Relaxed surfaces of Li5Nb6O18 (P1)

Miller indices refer to the conventional cell with roughly a = 7.7 Å, b = 9.1 Å, c = 11.2 Å, alpha = 105.8°, beta = 95.2°, gamma = 113.3°. A slab's termination, or an adsorbate's site, needn't be the most stable one. Unless it was free, the lattice is the bulk crystal's, which may come from another functional.

A (2-10) slab (30 Li, 36 Nb and 108 O atoms, net moment 5.4 μB), relaxed in r2SCAN with the first 58 atoms held:
174
Lattice="11.0657 0 0 5.5338 15.4018 0 0 0 25.0822" pbc="T T F"
Li 5.293 10.295 11.144
Li 5.246 0.056 11.162
Li 2.493 2.642 11.161
Li 7.976 2.562 11.19
Li 10.669 5.121 11.164
Li 13.476 7.651 11.158
Li 8.009 7.8 11.169
Li 10.655 10.309 11.174
Li 7.891 12.876 11.158
Li 16.312 15.389 11.185
O 4.537 3.15 11.493
O 10.139 3.193 11.541
O 1.856 4.537 11.483
O 7.42 4.465 11.487
O 4.62 8.378 11.507
O 10.091 8.376 11.55
O 12.935 9.585 11.532
O 7.312 9.685 11.524
O 10.214 13.491 11.491
O 15.674 13.544 11.473
O 7.378 14.776 11.528
O 12.83 14.933 11.51
O 11.079 6.075 12.891
O 8.347 11.969 12.882
O 11.057 0.867 12.979
O 5.504 0.963 13.022
O 2.735 1.685 12.964
O 8.29 1.714 13.031
O 5.506 6.108 13.029
O 2.758 6.813 12.967
O 8.308 6.753 12.97
O 11.079 11.188 12.974
O 5.515 11.277 12.963
O 13.773 11.887 13.037
Nb 7.2 5.233 13.144
Nb 15.477 12.769 13.136
Nb 1.895 5.173 13.235
Nb 10.21 12.863 13.236
Nb 1.969 0.013 13.287
Nb 7.388 0.038 13.295
Nb 4.631 2.62 13.269
Nb 10.259 2.558 13.294
Nb 10.185 7.641 13.294
Nb 4.637 7.825 13.289
Nb 12.875 10.197 13.279
Nb 7.475 10.374 13.291
O 5.953 14.016 13.843
O 11.705 3.544 13.894
O 6.103 3.622 13.896
O 8.736 3.959 13.866
O 3.351 4.168 13.906
O 6.135 8.728 13.888
O 11.67 8.692 13.932
O 3.37 9.286 13.938
O 8.898 9.337 13.877
O 11.675 13.863 13.91
O 14.39 14.422 13.886
O 8.97 14.455 13.898
Li 0.259 0.254 7.533
Li 5.824 5.486 7.52
Li 5.743 10.547 7.537
Li 14.051 12.494 7.549
Li 8.49 2.283 7.596
Li 3.004 2.364 7.595
O 2.211 5.77 7.628
Li 3.08 7.396 7.563
Li 8.494 7.539 7.556
Li 11.347 10.521 7.592
Li 5.714 0.355 7.67
O 7.705 5.838 7.728
O 4.973 7.12 7.748
O 10.377 7.414 7.698
O 7.625 10.708 7.682
O 4.878 12.193 7.716
O 10.579 12.214 7.664
O 2.092 0.745 7.77
O 7.59 0.669 7.815
O 10.366 1.842 7.778
O 4.846 1.997 7.791
O 13.262 10.811 7.754
O 5.965 4.291 9.046
O 14.226 13.755 9.052
O 5.896 14.514 9.143
O 8.671 3.478 9.167
O 3.137 3.58 9.183
O 11.387 4.162 9.212
O 3.132 8.522 9.188
O 5.853 9.414 9.193
O 8.652 13.821 9.2
O 11.447 14.465 9.199
Nb 2.005 5.113 9.261
O 8.627 8.63 9.271
O 11.437 9.47 9.275
Nb 10.345 12.893 9.278
Nb 7.827 5.174 9.407
Nb 10.527 7.745 9.436
Nb 7.763 10.34 9.418
Nb 5.022 12.858 9.397
Nb 2.241 0.115 9.462
Nb 10.49 2.48 9.464
Nb 5.059 2.691 9.473
Nb 5.115 7.703 9.47
Nb 13.401 10.248 9.476
Nb 13.317 15.345 9.479
O 3.72 1.042 10.128
O 6.474 1.642 10.128
O 9.304 6.155 10.106
O 3.554 6.33 10.055
O 6.571 6.748 10.147
O 12.006 6.715 10.067
O 14.832 11.247 10.134
O 9.251 11.331 10.093
O 11.893 11.658 10.082
O 6.496 11.872 10.11
O 9.234 0.987 10.194
O 0.937 1.564 10.196
Li 4.892 0.054 14.748
Li 7.661 7.776 14.84
Li 4.906 10.325 14.795
Li 10.376 10.294 14.824
Li 2.119 2.681 14.905
Li 7.589 2.668 14.942
Li 4.794 5.121 14.872
Li 13.184 7.738 14.933
Li 13.085 12.89 14.939
Li 15.891 15.292 14.948
O 1.506 0.714 15.323
O 6.954 0.689 15.348
O 4.213 1.883 15.286
O 7.053 5.817 15.293
O 12.567 5.863 15.295
O 4.259 7.02 15.321
O 9.695 7.231 15.315
O 6.897 10.81 15.315
O 12.482 10.94 15.317
O 9.792 12.179 15.297
O 15.296 12.157 15.274
O 9.836 1.883 15.356
O 2.671 3.735 16.821
O 13.674 8.786 16.848
O 5.419 14.261 16.83
O 8.199 3.663 16.923
O 5.457 3.953 16.933
O 13.73 13.969 16.896
Nb 4.258 2.468 17.017
Nb 7.081 5.235 17.015
Nb 12.539 5.261 17.002
Nb 12.604 10.324 17.035
Nb 15.349 12.747 16.995
Nb 9.65 12.758 17.011
Nb 7.036 0.104 17.087
Nb 1.487 0.174 17.066
Nb 9.816 2.453 17.088
Nb 4.276 7.52 17.077
Nb 9.761 7.628 17.08
O 8.126 8.84 17.053
O 5.365 9.092 17.109
O 10.903 9.212 17.149
Nb 6.963 10.361 17.07
O 8.214 14.057 17.148
O 11.017 3.905 17.201
O 11.03 14.091 17.159
O 11.164 6.53 17.712
O 8.385 1.17 17.824
O 2.824 1.297 17.795
O 5.578 1.298 17.75
O 2.859 6.304 17.8
O 8.428 6.303 17.788
O 5.653 6.432 17.763
O 8.405 11.438 17.758
O 13.889 11.463 17.765
O 11.111 11.603 17.848
O 5.614 11.662 17.793
O 11.132 1.272 17.853

A (01-1) slab (20 Li, 24 Nb and 72 O atoms, net moment 3.7 μB), relaxed in r2SCAN with the first 41 atoms held:
116
Lattice="7.5399 0 0 -3.0016 11.2953 0 0 0 28.8793" pbc="T T F"
O 7.166 1.036 13.004
O 3.682 4.785 13.039
O 5.169 7.192 12.991
O 1.736 10.965 13.044
O 1.169 3.391 13.13
O 0.15 8.563 13.069
Nb 6.713 2.82 13.25
Nb 2.929 2.841 13.342
Nb 3.148 6.577 13.333
Nb 3.464 10.277 13.409
Nb -0.302 10.366 13.358
Nb -0.698 6.694 13.586
O -0.972 4.885 13.94
O 1.407 6.291 13.935
O -2.071 10.208 13.903
O 2.602 1.092 13.977
O 4.969 2.588 13.975
O 2.979 8.585 13.972
Li 0.773 0.788 14.932
Li 4.55 0.819 14.902
Li 4.777 4.501 14.923
Li 1.027 4.556 14.909
Li 1.297 8.351 15.057
O -0.109 2.633 15.326
O 2.799 3.605 15.332
O 3.92 6.336 15.337
O 0.424 10.157 15.319
O -0.639 7.341 15.395
O 3.314 11.061 15.353
O 3.664 1.237 16.723
O -1.849 11.132 16.734
O 5.2 3.659 16.759
O 0.197 5.024 16.792
O 1.721 7.398 16.804
Nb -0.568 3.149 17.041
Nb 3.192 3.001 17.054
Nb 3.456 6.758 17.077
O 4.166 8.783 17.05
Nb -0.112 10.589 17.087
Nb -0.315 6.827 17.225
Nb 3.589 10.82 17.206
Li 0.005 0.455 7.646
Li 0.509 3.658 7.637
Li 3.892 4.114 7.713
O 6.929 2.168 7.825
Li 4.589 7.58 7.796
Li 0.513 7.91 7.831
O 0.009 9.728 7.805
O 3.254 10.36 7.779
O 2.262 3.106 7.924
O 3.531 5.97 7.89
O -1.18 7.06 8.082
O -0.417 4.48 9.125
O -2.372 10.658 9.136
O 4.603 3.088 9.21
O 1.18 6.865 9.282
O 3.739 8.219 9.399
Nb -0.574 10.058 9.447
Nb 6.353 2.519 9.52
O 3.101 0.742 9.552
Nb 2.948 6.33 9.588
Nb 2.505 2.733 9.695
Nb 3.209 10.037 9.741
Nb -0.765 6.155 9.905
O -0.992 8.308 10.1
O 1.442 9.717 10.146
O 5.995 0.736 10.161
O 0.827 2.175 10.233
O 2.602 4.582 10.284
O 4.968 5.981 10.33
Li 4.816 8 11.212
Li 0.544 0.543 11.298
Li 4.298 0.618 11.26
Li 4.502 4.292 11.283
Li 0.994 8 11.32
O 6.219 3.296 11.53
O -0.667 10.849 11.533
O 3.429 2.397 11.601
O 2.773 7.113 11.597
O 3.995 9.899 11.588
O -0.116 6.292 11.664
O 6.702 1.37 17.775
O 1.457 2.818 17.774
O 3.097 5.065 17.808
O 5.494 6.515 17.826
O -0.416 8.823 17.788
O 1.904 10.313 17.778
Li -2.282 8.644 18.619
Li 4.972 4.765 18.687
Li 1.569 8.616 18.723
Li 1.424 4.676 18.8
Li 0.985 1.189 18.856
O 2.68 0.051 19.094
O 3.959 2.955 19.089
O -0.755 3.86 19.123
O 0.495 6.563 19.142
O 3.296 7.563 19.211
O 4.412 10.451 19.183
O 1.664 3.565 20.678
O 0.372 8.993 20.662
O -0.127 1.49 20.842
Nb 3.55 3.234 20.822
Nb 0.148 10.933 20.814
Nb -0.396 3.415 20.86
O 3.845 5.255 20.887
Nb 0.081 7 20.892
Nb 3.671 7.163 20.94
O -1.802 7.274 20.907
Nb 4.062 10.789 20.946
O 2.188 10.998 21.064
O 3.303 1.493 21.526
O 5.429 3.269 21.595
O -0.14 5.238 21.613
O -1.538 10.762 21.619
O 1.914 7.074 21.685
O 3.918 9.012 21.651

A (1-10) slab (20 Li, 24 Nb and 72 O atoms, net moment 4 μB), relaxed in r2SCAN with the first 47 atoms held:
116
Lattice="9.1147 0 0 -3.7815 10.3995 0 0 0 28.3701" pbc="T T F"
O 8.58 0.485 11.94
O 2.153 2.385 11.913
O 6.648 5.597 11.976
Nb 4.602 6.021 12.006
O 0.302 7.533 11.951
Nb 6.503 1.067 12.062
O 5.451 7.964 12.097
O 2.461 9.37 12.147
O 7.131 2.844 12.224
O 4.395 4.142 12.286
Li 0.154 2.373 12.426
O 4.713 1.334 12.539
O 0.136 4.516 12.501
O 2.868 6.569 12.516
Li -1.678 7.414 12.46
O -1.698 9.832 12.464
Nb 1.61 8.108 13.196
Nb 3.348 2.837 13.272
Li 6.206 4.025 13.57
O 6.894 0.782 14.146
O 5.03 6.069 14.139
O 2.32 4.058 14.206
O 0.477 9.276 14.231
Nb -1.475 9.849 14.303
Nb 0.226 4.721 14.391
O 2.815 1.295 14.496
O -0.002 2.553 14.492
O 0.857 6.466 14.464
O -1.824 7.812 14.463
Li 4.998 0.771 14.696
O 4.929 3.014 14.735
O -1.588 4.99 14.722
Li 3.04 5.947 14.706
O 2.926 8.087 14.788
O -3.309 10.137 14.826
Nb 8.3 1.084 15.301
Nb 6.281 6.519 15.432
Li 1.796 2.565 15.837
Li 0.002 7.747 15.829
O 0.805 4.379 16.358
O -1.126 9.638 16.421
O 7.012 2.255 16.483
O 5.213 7.69 16.476
Nb 5.071 3.199 16.597
Nb 3.202 8.285 16.615
O 5.632 4.964 16.725
O 3.803 10.066 16.7
O 5.242 10.065 6.863
Li 1.515 0.648 7.043
O 6.965 4.878 7.021
Li -0.486 5.882 7.111
O 3.411 0.447 7.171
O 1.46 5.707 7.323
O 5.857 2.117 7.635
O 4.013 7.316 7.618
O 4.064 4.645 7.796
Nb 4.033 9.175 7.798
O 2.308 9.855 7.789
O 1.453 2.391 8.007
Nb 5.78 3.964 7.958
O -0.679 7.574 8.014
Nb 4.627 0.691 8.387
Nb 2.737 5.957 8.474
Li 7.498 2.083 9.346
Li 5.668 7.3 9.314
O 3.657 2.063 9.464
O 1.807 7.338 9.572
O 4.601 9.22 9.611
O 6.568 3.902 9.686
Nb -0.182 7.807 9.672
O 0.375 9.688 9.769
Nb 1.859 2.739 9.877
O 2.211 4.576 9.895
O 1.534 0.576 10.055
O -0.412 5.776 10.076
O 6.333 0.907 10.234
O -0.051 2.909 10.2
O 4.48 6.167 10.196
Li 2.38 9.175 10.239
O -2.047 8.122 10.364
Nb -1.279 4.477 11.044
Nb -3.184 9.76 11.01
Li 3.392 0.48 11.196
Li 1.38 5.863 11.275
O 4.815 1.038 16.742
O 2.917 6.234 16.706
Li -3.085 9.477 16.832
O 0.605 1.452 16.931
O -1.269 6.658 16.921
O 3.244 3.314 16.989
O 1.379 8.638 17.124
Nb 2.081 4.943 17.773
Nb 0.07 10.182 17.777
Li 6.687 0.866 18.03
Li 4.683 6.004 18.144
Nb 0.833 1.501 18.718
O 5.475 2.903 18.674
Nb -1.061 6.688 18.715
O 3.534 7.957 18.71
O 2.806 0.973 18.83
O 0.865 6.09 18.859
O 3.406 4.902 19.042
O -0.531 8.42 19.028
O 1.7 10.041 19.015
O -3.265 9.967 19.058
Li 3.565 2.971 19.179
O 1.327 3.248 19.168
Li 1.609 8.018 19.151
O 6.192 6.894 19.309
O 8.117 1.789 19.362
O -1.238 4.885 19.735
Nb 5.044 8.385 19.749
Nb 6.913 3.231 19.85
Li 0.621 4.678 20.162
O 4.644 8.493 21.414
O 6.366 3.006 21.457
